Relaxed structures: P4/nmm Ba2OTe(001) on Fm-3m CaO(100)

4 cells of Ba2OTe(001) on 9 of CaO(100), with [010] along [011]; the film is strained by +0.8% and +0.8% in the plane and −0.1% along its normal. The learned potential PET-MAD placed the film on the substrate, for up to three pairs of terminations. DFT then relaxed up to 6 Å on each side of the interface, with the rest of the substrate held and the rest of the film rigid, and the same atoms of each slab alone.

The interface (32 Ba, 72 Ca, 88 O and 16 Te atoms), relaxed in r2SCAN+rVV10:
208
Lattice="10.1675 0 0 0 10.1675 0 0 0 50.4" pbc="T T F"
Ca 1.696 1.692 7.045
Ca 5.085 1.692 7.045
Ca 8.474 1.692 7.045
Ca 1.696 5.081 7.045
Ca 5.085 5.081 7.045
Ca 8.474 5.081 7.045
Ca 1.696 8.47 7.045
Ca 5.085 8.47 7.045
Ca 8.474 8.47 7.045
O -0.001 3.386 7.076
O 3.389 3.386 7.076
O 6.778 3.386 7.076
O -0.001 6.775 7.076
O 3.389 6.775 7.076
O 6.778 6.775 7.076
O -0.001 10.165 7.076
O 3.389 10.165 7.076
O 6.778 10.165 7.076
O 1.694 1.694 9.421
O 5.083 1.694 9.421
O 8.472 1.694 9.421
Ca 0.001 3.388 9.411
Ca 3.39 3.388 9.411
Ca 6.779 3.388 9.411
O 1.694 5.084 9.421
O 5.083 5.084 9.421
O 8.472 5.084 9.421
Ca 0.001 6.777 9.411
Ca 3.39 6.777 9.411
Ca 6.779 6.777 9.411
O 1.694 8.473 9.421
O 5.083 8.473 9.421
O 8.472 8.473 9.421
Ca 0.001 10.166 9.411
Ca 3.39 10.166 9.411
Ca 6.779 10.166 9.411
O 0 0 11.803
O 3.389 0 11.803
O 6.778 0 11.803
Ca 1.695 1.695 11.803
Ca 5.084 1.695 11.803
Ca 8.473 1.695 11.803
O 0 3.389 11.803
O 3.389 3.389 11.803
O 6.778 3.389 11.803
Ca 1.695 5.084 11.803
Ca 5.084 5.084 11.803
Ca 8.473 5.084 11.803
O 0 6.778 11.803
O 3.389 6.778 11.803
O 6.778 6.778 11.803
Ca 1.695 8.473 11.803
Ca 5.084 8.473 11.803
Ca 8.473 8.473 11.803
Ca 0 0 14.199
Ca 3.389 0 14.199
Ca 6.778 0 14.199
O 1.695 1.695 14.199
O 5.084 1.695 14.199
O 8.473 1.695 14.199
Ca 0 3.389 14.199
Ca 3.389 3.389 14.199
Ca 6.778 3.389 14.199
O 1.695 5.084 14.199
O 5.084 5.084 14.199
O 8.473 5.084 14.199
Ca 0 6.778 14.199
Ca 3.389 6.778 14.199
Ca 6.778 6.778 14.199
O 1.695 8.473 14.199
O 5.084 8.473 14.199
O 8.473 8.473 14.199
O 0 0 16.596
O 3.389 0 16.596
O 6.778 0 16.596
Ca 1.695 1.695 16.596
Ca 5.084 1.695 16.596
Ca 8.473 1.695 16.596
O 0 3.389 16.596
O 3.389 3.389 16.596
O 6.778 3.389 16.596
Ca 1.695 5.084 16.596
Ca 5.084 5.084 16.596
Ca 8.473 5.084 16.596
O 0 6.778 16.596
O 3.389 6.778 16.596
O 6.778 6.778 16.596
Ca 1.695 8.473 16.596
Ca 5.084 8.473 16.596
Ca 8.473 8.473 16.596
Ca 0 0 18.992
Ca 3.389 0 18.992
Ca 6.778 0 18.992
O 1.695 1.695 18.992
O 5.084 1.695 18.992
O 8.473 1.695 18.992
Ca 0 3.389 18.992
Ca 3.389 3.389 18.992
Ca 6.778 3.389 18.992
O 1.695 5.084 18.992
O 5.084 5.084 18.992
O 8.473 5.084 18.992
Ca 0 6.778 18.992
Ca 3.389 6.778 18.992
Ca 6.778 6.778 18.992
O 1.695 8.473 18.992
O 5.084 8.473 18.992
O 8.473 8.473 18.992
Ca 1.682 1.677 21.348
O 3.395 3.382 21.307
Ca 1.681 5.095 21.303
Ca 5.102 5.095 21.337
O 3.395 6.791 21.35
Ca 5.1 1.679 21.382
Ca 8.467 1.681 21.436
O 6.783 3.381 21.393
O 10.156 3.382 21.361
Ca 8.466 5.095 21.392
O 6.784 6.794 21.427
O 10.155 6.792 21.399
Ca 1.682 8.482 21.392
Ca 5.099 8.48 21.425
O 3.395 10.164 21.394
O 10.152 10.164 21.436
Ca 8.469 8.479 21.471
O 6.786 10.162 21.46
O 1.719 5.065 23.546
O 1.721 1.74 23.642
Ca 3.369 3.416 23.555
O 5.04 5.064 23.617
Ca 3.364 6.721 23.648
Ca 3.362 0.033 23.746
O 5.036 1.742 23.726
Ca 0.059 3.423 23.673
Ca 6.738 3.425 23.747
O 8.49 5.059 23.719
O 1.726 8.45 23.725
Ca 0.067 6.711 23.781
O 5.029 8.448 23.83
Ca 0.065 0.036 23.882
O 8.492 1.752 23.861
Ca 6.734 6.713 23.857
Ca 6.736 0.035 23.953
O 8.492 8.448 23.979
Ba 3.729 2.926 26.916
Ba 8.77 2.924 26.874
Ba 3.73 8.065 26.879
Ba 8.772 8.062 26.868
Te 1.161 0.399 27.208
Te 1.147 5.51 27.159
Te 6.266 5.5 27.192
Te 6.255 0.406 27.276
O 3.712 2.947 29.267
O 8.787 2.942 29.276
O 3.717 8.042 29.271
O 8.785 8.046 29.319
Ba 3.71 0.391 30.19
Ba 8.789 0.408 30.184
Ba 1.158 2.95 30.167
Ba 6.257 2.954 30.187
Ba 3.704 5.514 30.166
Ba 8.795 5.496 30.154
Ba 1.147 8.037 30.159
Ba 6.268 8.033 30.181
O 1.165 0.409 31.051
O 6.249 0.409 31.051
O 1.165 5.493 31.051
O 6.249 5.493 31.051
Te 3.707 2.951 33.14
Te 8.791 2.951 33.14
Te 3.707 8.035 33.14
Te 8.791 8.035 33.14
Ba 1.165 0.409 33.489
Ba 6.249 0.409 33.489
Ba 1.165 5.493 33.489
Ba 6.249 5.493 33.489
Ba 3.707 2.951 36.813
Ba 8.791 2.951 36.813
Ba 3.707 8.035 36.813
Ba 8.791 8.035 36.813
Te 1.165 0.409 37.162
Te 6.249 0.409 37.162
Te 1.165 5.493 37.162
Te 6.249 5.493 37.162
O 3.707 2.951 39.252
O 8.791 2.951 39.252
O 3.707 8.035 39.252
O 8.791 8.035 39.252
Ba 3.702 0.409 40.116
Ba 8.786 0.409 40.116
Ba 1.156 2.952 40.121
Ba 6.24 2.952 40.121
Ba 3.702 5.493 40.116
Ba 8.786 5.493 40.116
Ba 1.156 8.036 40.121
Ba 6.24 8.036 40.121
O 1.172 0.415 41.011
O 6.256 0.415 41.011
O 1.172 5.499 41.011
O 6.256 5.499 41.011
Te 3.713 2.956 43.07
Te 8.797 2.956 43.07
Te 3.713 8.04 43.07
Te 8.797 8.04 43.07
Ba 1.173 0.414 43.388
Ba 6.256 0.414 43.388
Ba 1.173 5.497 43.388
Ba 6.256 5.497 43.388

The strained slab of P4/nmm Ba2OTe(001) alone (32 Ba, 16 O and 16 Te atoms), relaxed in r2SCAN+rVV10:
64
Lattice="10.1675 0 0 0 10.1675 0 0 0 30.24" pbc="T T F"
Ba 3.705 2.95 6.884
Ba 8.789 2.95 6.884
Ba 3.705 8.034 6.884
Ba 8.789 8.034 6.884
Te 1.161 0.407 7.2
Te 6.245 0.407 7.2
Te 1.161 5.491 7.2
Te 6.245 5.491 7.2
O 3.706 2.952 9.264
O 8.79 2.952 9.264
O 3.706 8.036 9.264
O 8.79 8.036 9.264
Ba 3.704 0.409 10.154
Ba 8.788 0.409 10.154
Ba 1.163 2.95 10.154
Ba 6.247 2.95 10.154
Ba 3.704 5.493 10.154
Ba 8.788 5.493 10.154
Ba 1.163 8.034 10.154
Ba 6.247 8.034 10.154
O 1.162 0.407 11.019
O 6.246 0.407 11.019
O 1.162 5.491 11.019
O 6.246 5.491 11.019
Te 3.704 2.949 13.108
Te 8.788 2.949 13.108
Te 3.704 8.033 13.108
Te 8.788 8.033 13.108
Ba 1.162 0.407 13.458
Ba 6.246 0.407 13.458
Ba 1.162 5.491 13.458
Ba 6.246 5.491 13.458
Ba 3.704 2.949 16.782
Ba 8.788 2.949 16.782
Ba 3.704 8.033 16.782
Ba 8.788 8.033 16.782
Te 1.162 0.407 17.131
Te 6.246 0.407 17.131
Te 1.162 5.491 17.131
Te 6.246 5.491 17.131
O 3.704 2.949 19.22
O 8.788 2.949 19.22
O 3.704 8.033 19.22
O 8.788 8.033 19.22
Ba 3.699 0.407 20.085
Ba 8.783 0.407 20.085
Ba 1.153 2.95 20.09
Ba 6.237 2.95 20.09
Ba 3.699 5.49 20.085
Ba 8.783 5.49 20.085
Ba 1.153 8.034 20.09
Ba 6.237 8.034 20.09
O 1.169 0.413 20.979
O 6.252 0.413 20.979
O 1.169 5.497 20.979
O 6.252 5.497 20.979
Te 3.71 2.954 23.038
Te 8.793 2.954 23.038
Te 3.71 8.037 23.038
Te 8.793 8.037 23.038
Ba 1.169 0.411 23.356
Ba 6.253 0.411 23.356
Ba 1.169 5.495 23.356
Ba 6.253 5.495 23.356
